Relaxed crystal structures

MoO (R3m), relaxed in r2SCAN:
{"group": "R3m", "cell": {"a": 2.788, "c": 10.253}, "sites": [["Mo", "3a", 0, 0, 0], ["O", "3a", 0, 0, 0.2043]]}

MoO (P-3m1), relaxed in r2SCAN:
{"group": "P-3m1", "cell": {"a": 2.829, "c": 7.458}, "sites": [["Mo", "2d", "1/3", "2/3", 0.1604], ["O", "2d", "2/3", "1/3", 0.3189]]}

MoO (P-1), relaxed in r2SCAN:
{"group": "P-1", "cell": {"a": 5.532, "b": 4.625, "c": 37.738, "alpha": 89.56, "beta": 87.45, "gamma": 90.4}, "sites": [["Mo", "2i", 0.2225, -0.007, -0.002], ["Mo", "2i", 0.0168, 0.4881, 0.0688], ["Mo", "2i", 0.462, 0.5042, 0.0647], ["Mo", "2i", 0.2561, -0.0018, 0.1356], ["Mo", "2i", 0.7015, -0.0165, 0.1314], ["Mo", "2i", 0.4946, 0.4819, 0.2021], ["Mo", "2i", 0.9407, 0.4959, 0.1983], ["Mo", "2i", 0.1812, -0.0279, 0.2652], ["Mo", "2i", 0.7341, -0.0172, 0.2678], ["Mo", "2i", -0.0543, 0.4938, 0.3372], ["Mo", "2i", 0.4449, 0.5029, 0.3352], ["Mo", "2i", 0.1321, -0.0022, 0.3655], ["Mo", "2i", 0.6297, -0.0038, 0.3656], ["Mo", "2i", 0.2775, 0.5021, 0.3996], ["Mo", "2i", 0.7748, 0.5033, 0.4005], ["Mo", "2i", 0.4333, 0.0001, 0.4331], ["Mo", "2i", 0.9349, -0.0008, 0.4331], ["Mo", "2i", 0.0908, 0.5017, 0.4671], ["Mo", "2i", 0.5907, 0.5012, 0.467], ["Mo", "2i", 0.2501, -0.0004, 0.5], ["O", "2i", -0.0008, 0.7591, 0.0289], ["O", "2i", 0.4876, 0.7811, 0.0246], ["O", "2i", 0.2386, 0.2587, 0.0379], ["O", "2i", 0.7498, 0.2798, 0.0422], ["O", "2i", 0.2402, 0.734, 0.0955], ["O", "2i", 0.7285, 0.7126, 0.0914], ["O", "2i", 0.4797, 0.2337, 0.1049], ["O", "2i", -0.0092, 0.2112, 0.1091], ["O", "2i", 0.4777, 0.7462, 0.1619], ["O", "2i", -0.0337, 0.7699, 0.1577], ["O", "2i", 0.717, 0.2451, 0.1723], ["O", "2i", 0.2279, 0.2678, 0.1762], ["O", "2i", 0.7175, 0.7392, 0.2273], ["O", "2i", 0.206, 0.7168, 0.2242], ["O", "2i", -0.04, 0.2374, 0.2399], ["O", "2i", 0.4656, 0.2149, 0.2443], ["O", "2i", -0.049, 0.7095, 0.2908], ["O", "2i", 0.4444, 0.7516, 0.2892], ["O", "2i", 0.1842, 0.2064, 0.3134], ["O", "2i", 0.6933, 0.2096, 0.314]]}

MoO (P-1), relaxed in r2SCAN:
{"group": "P-1", "cell": {"a": 2.747, "b": 4.655, "c": 75.792, "alpha": 90.22, "beta": 90.29, "gamma": 89.8}, "sites": [["Mo", "1a", 0, 0, 0], ["Mo", "2i", 0.5063, 0.5018, 0.0334], ["Mo", "2i", 0.0158, 0.0041, 0.0669], ["Mo", "2i", 0.5129, 0.5059, 0.1003], ["Mo", "2i", 0.0248, 0.008, 0.1337], ["Mo", "2i", 0.5225, 0.5102, 0.1671], ["Mo", "2i", 0.0346, 0.0118, 0.2006], ["Mo", "2i", 0.5322, 0.5149, 0.234], ["Mo", "2i", 0.0452, 0.0151, 0.2673], ["Mo", "2i", 0.5457, 0.5241, 0.3004], ["Mo", "2i", 0.0697, 0.0038, 0.3351], ["Mo", "2i", 0.4641, 0.5044, 0.3498], ["Mo", "2i", 0.7769, -0.0042, 0.367], ["Mo", "2i", 0.1182, 0.4973, 0.3834], ["Mo", "2i", 0.4549, -0.0058, 0.4003], ["Mo", "2i", 0.794, 0.4936, 0.4168], ["Mo", "2i", 0.1384, -0.0057, 0.4334], ["Mo", "2i", 0.4785, 0.4957, 0.45], ["Mo", "2i", 0.8181, -0.003, 0.4667], ["Mo", "2i", 0.1582, 0.4987, 0.4834], ["Mo", "1f", 0.5, 0, 0.5], ["O", "2i", 0.502, 0.7662, 0.0133], ["O", "2i", 0.0063, 0.2668, 0.02], ["O", "2i", 0.0048, 0.7379, 0.0467], ["O", "2i", 0.5136, 0.2375, 0.0534], ["O", "2i", 0.5204, 0.7695, 0.0802], ["O", "2i", 0.0103, 0.2706, 0.0868], ["O", "2i", 0.0119, 0.742, 0.1136], ["O", "2i", 0.524, 0.242, 0.1203], ["O", "2i", 0.5296, 0.7736, 0.1471], ["O", "2i", 0.0195, 0.2742, 0.1538], ["O", "2i", 0.0211, 0.7465, 0.1805], ["O", "2i", 0.5338, 0.247, 0.1873], ["O", "2i", 0.539, 0.7768, 0.2139], ["O", "2i", 0.0286, 0.2767, 0.2208], ["O", "2i", 0.0306, 0.753, 0.2472], ["O", "2i", 0.5432, 0.2545, 0.2544], ["O", "2i", 0.5478, 0.7704, 0.2802], ["O", "2i", 0.04, 0.2698, 0.2884], ["O", "2i", 0.0431, 0.7714, 0.3125], ["O", "2i", 0.5441, 0.2951, 0.324]]}

MoO (P-1), relaxed in r2SCAN:
{"group": "P-1", "cell": {"a": 5.537, "b": 5.394, "c": 37.716, "alpha": 91.41, "beta": 88.09, "gamma": 121.22}, "sites": [["Mo", "2i", 0.2302, 0.0171, -0.0011], ["Mo", "2i", 0.2168, 0.5215, 0.0678], ["Mo", "2i", 0.7575, 0.4874, 0.0656], ["Mo", "2i", 0.2053, 0.027, 0.1323], ["Mo", "2i", 0.7448, 0.9931, 0.1345], ["Mo", "2i", 0.1905, 0.5291, 0.201], ["Mo", "2i", 0.7317, 0.4972, 0.199], ["Mo", "2i", 0.1827, 0.0353, 0.2653], ["Mo", "2i", 0.7258, 1.0129, 0.2672], ["Mo", "2i", 0.1864, 0.5149, 0.3367], ["Mo", "2i", 0.6832, 0.4941, 0.3352], ["Mo", "2i", 0.1223, 1.0051, 0.3655], ["Mo", "2i", 0.625, 1.005, 0.3656], ["Mo", "2i", 0.5191, 0.4989, 0.3996], ["Mo", "2i", 0.0171, 0.4999, 0.4004], ["Mo", "2i", 0.4294, 0.0011, 0.433], ["Mo", "2i", 0.93, 0.0024, 0.433], ["Mo", "2i", 0.8373, 0.4999, 0.467], ["Mo", "2i", 0.3384, 0.4995, 0.4669], ["Mo", "2i", 0.25, -0.0004, 0.5], ["O", "2i", 0.1148, 0.2551, 0.0272], ["O", "2i", 0.1125, 0.7562, 0.0396], ["O", "2i", 0.6128, 0.2211, 0.0243], ["O", "2i", 0.6094, 0.7225, 0.0425], ["O", "2i", 0.8616, 0.2526, 0.0939], ["O", "2i", 0.8597, 0.7535, 0.1065], ["O", "2i", 0.3651, 0.2869, 0.0911], ["O", "2i", 0.3612, 0.7875, 0.1093], ["O", "2i", 0.0905, 0.2667, 0.1604], ["O", "2i", 0.0879, 0.7686, 0.1736], ["O", "2i", 0.5878, 0.2318, 0.1577], ["O", "2i", 0.5847, 0.7345, 0.1763], ["O", "2i", 0.833, 0.2556, 0.2264], ["O", "2i", 0.8291, 0.7547, 0.2411], ["O", "2i", 0.3345, 0.2871, 0.224], ["O", "2i", 0.3319, 0.7891, 0.244], ["O", "2i", 0.082, 0.2943, 0.2904], ["O", "2i", 0.5598, 0.2495, 0.2893], ["O", "2i", 0.0689, 0.7987, 0.3134], ["O", "2i", 0.5789, 0.7892, 0.3135]]}

MoO (I4/mmm), relaxed in r2SCAN:
{"group": "I4/mmm", "cell": {"a": 4.118, "c": 6.237}, "sites": [["Mo", "4e", 0, 0, 0.1731], ["O", "4d", 0, 0.5, 0.25]]}

MoO (C2/m), relaxed in r2SCAN:
{"group": "C2/m", "cell": {"a": 10.254, "b": 2.864, "c": 7.652, "beta": 123.54}, "sites": [["Mo", "4i", 0.0715, 0, 0.9111], ["Mo", "4i", 0.1966, 0.5, 0.2764], ["O", "4i", 0.3001, 0, 0.1778], ["O", "4i", 0.1117, 0, 0.3929]]}

MoO (P-1), relaxed in r2SCAN:
{"group": "P-1", "cell": {"a": 5.786, "b": 5.286, "c": 7.606, "alpha": 121.48, "beta": 90, "gamma": 74.24}, "sites": [["Mo", "2i", 0.2182, 0.1347, 0.9019], ["Mo", "2i", 0.7118, 0.1468, 0.9155], ["Mo", "2i", 0.9254, 0.3904, 0.2743], ["Mo", "2i", 0.3809, 0.3887, 0.2773], ["O", "2i", 0.104, 0.5978, 0.1709], ["O", "2i", 0.6019, 0.5903, 0.1872], ["O", "2i", 0.1947, 0.2076, 0.3969], ["O", "2i", 0.6922, 0.2444, 0.3907]]}

MoO (I4132), relaxed in r2SCAN:
{"group": "I4_132", "cell": {"a": 8.234}, "sites": [["Mo", "24g", 0.125, 0.1134, 0.3634], ["O", "24h", 0.125, 0.3742, 0.8758]]}

MoO (I41/amd), relaxed in r2SCAN:
{"group": "I4_1/amd", "origin": 2, "cell": {"a": 11.928, "c": 8.193}, "sites": [["Mo", "16h", 0, 0.1044, 0.01], ["Mo", "32i", 0.2391, 0.1186, 0.9904], ["O", "16f", 0.3648, 0, 0], ["O", "16h", 0, 0.867, 0.2485], ["O", "16h", 0, 0.1015, 0.2481]]}

MoO (P41), relaxed in r2SCAN:
{"group": "P4_1", "cell": {"a": 6.602, "c": 8.576}, "sites": [["Mo", "4a", 0.0921, 0.7955, 0.0214], ["Mo", "4a", 0.9158, 0.1695, 0.9839], ["Mo", "4a", 0.5437, 0.0107, 0.9783], ["Mo", "4a", 0.7212, 0.6328, 0.015], ["O", "4a", 0.2175, 0.0876, 0.0061], ["O", "4a", 0.0117, 0.4921, -0.0164], ["O", "4a", 0.6377, 0.307, 0.0038], ["O", "4a", 0.4153, 0.7263, 0.0182]]}

MoO (P21/m), relaxed in r2SCAN:
{"group": "P2_1/m", "cell": {"a": 7.42, "b": 2.846, "c": 8.232, "beta": 122.77}, "sites": [["Mo", "2e", 0.1026, 0.25, 0.1813], ["Mo", "2e", 0.6763, 0.25, 0.9504], ["Mo", "2e", 0.1412, 0.25, 0.7143], ["O", "2e", 0.6031, 0.25, 0.1671], ["O", "2e", 0.1015, 0.25, 0.4336], ["O", "2e", 0.6624, 0.25, 0.7068]]}

MoO (P-1), no spin, relaxed in r2SCAN:
{"group": "P-1", "cell": {"a": 5.531, "b": 5.363, "c": 22.642, "alpha": 91, "beta": 89.26, "gamma": 120.94}, "sites": [["Mo", "2i", 0.2301, 0.0166, -0.0019], ["Mo", "2i", 0.2264, 0.5219, 0.1127], ["Mo", "2i", 0.7677, 0.4907, 0.1095], ["Mo", "2i", 0.2286, 0.0299, 0.22], ["Mo", "2i", 0.7724, 1.008, 0.2231], ["Mo", "2i", 0.2448, 0.5139, 0.3389], ["Mo", "2i", 0.7422, 0.492, 0.3364], ["Mo", "2i", 0.1857, 1.0049, 0.3873], ["Mo", "2i", 0.688, 1.0046, 0.3873], ["Mo", "2i", 0.586, 0.4986, 0.4434], ["Mo", "2i", 0.0849, 0.4983, 0.4448], ["Mo", "1b", 0, 0, 0.5], ["Mo", "1f", 0.5, 0, 0.5], ["O", "2i", 0.1198, 0.2598, 0.0445], ["O", "2i", 0.1196, 0.7621, 0.0671], ["O", "2i", 0.6173, 0.2251, 0.04], ["O", "2i", 0.6166, 0.7278, 0.0715], ["O", "2i", 0.8735, 0.2484, 0.1548], ["O", "2i", 0.8721, 0.7483, 0.1795], ["O", "2i", 0.3745, 0.2795, 0.1508], ["O", "2i", 0.3754, 0.7829, 0.1843], ["O", "2i", 0.1311, 0.2918, 0.2615], ["O", "2i", 0.6088, 0.2463, 0.2597], ["O", "2i", 0.1236, 0.7969, 0.3], ["O", "2i", 0.6335, 0.7861, 0.3001]]}

MoO (P41), relaxed in r2SCAN:
{"group": "P4_1", "cell": {"a": 8.158, "c": 5.716}, "sites": [["Mo", "4a", 0.0558, 0.6518, 0.0013], ["Mo", "4a", 0.0573, 0.6596, 0.5], ["Mo", "4a", 0.7916, 0.6019, 0.2315], ["Mo", "4a", 0.7888, 0.6055, 0.7698], ["O", "4a", 0.2873, 0.5522, 0.0046], ["O", "4a", 0.293, 0.564, 0.4959], ["O", "4a", 0.8385, 0.8051, 0.0023], ["O", "4a", 0.8285, 0.7849, 0.4992]]}
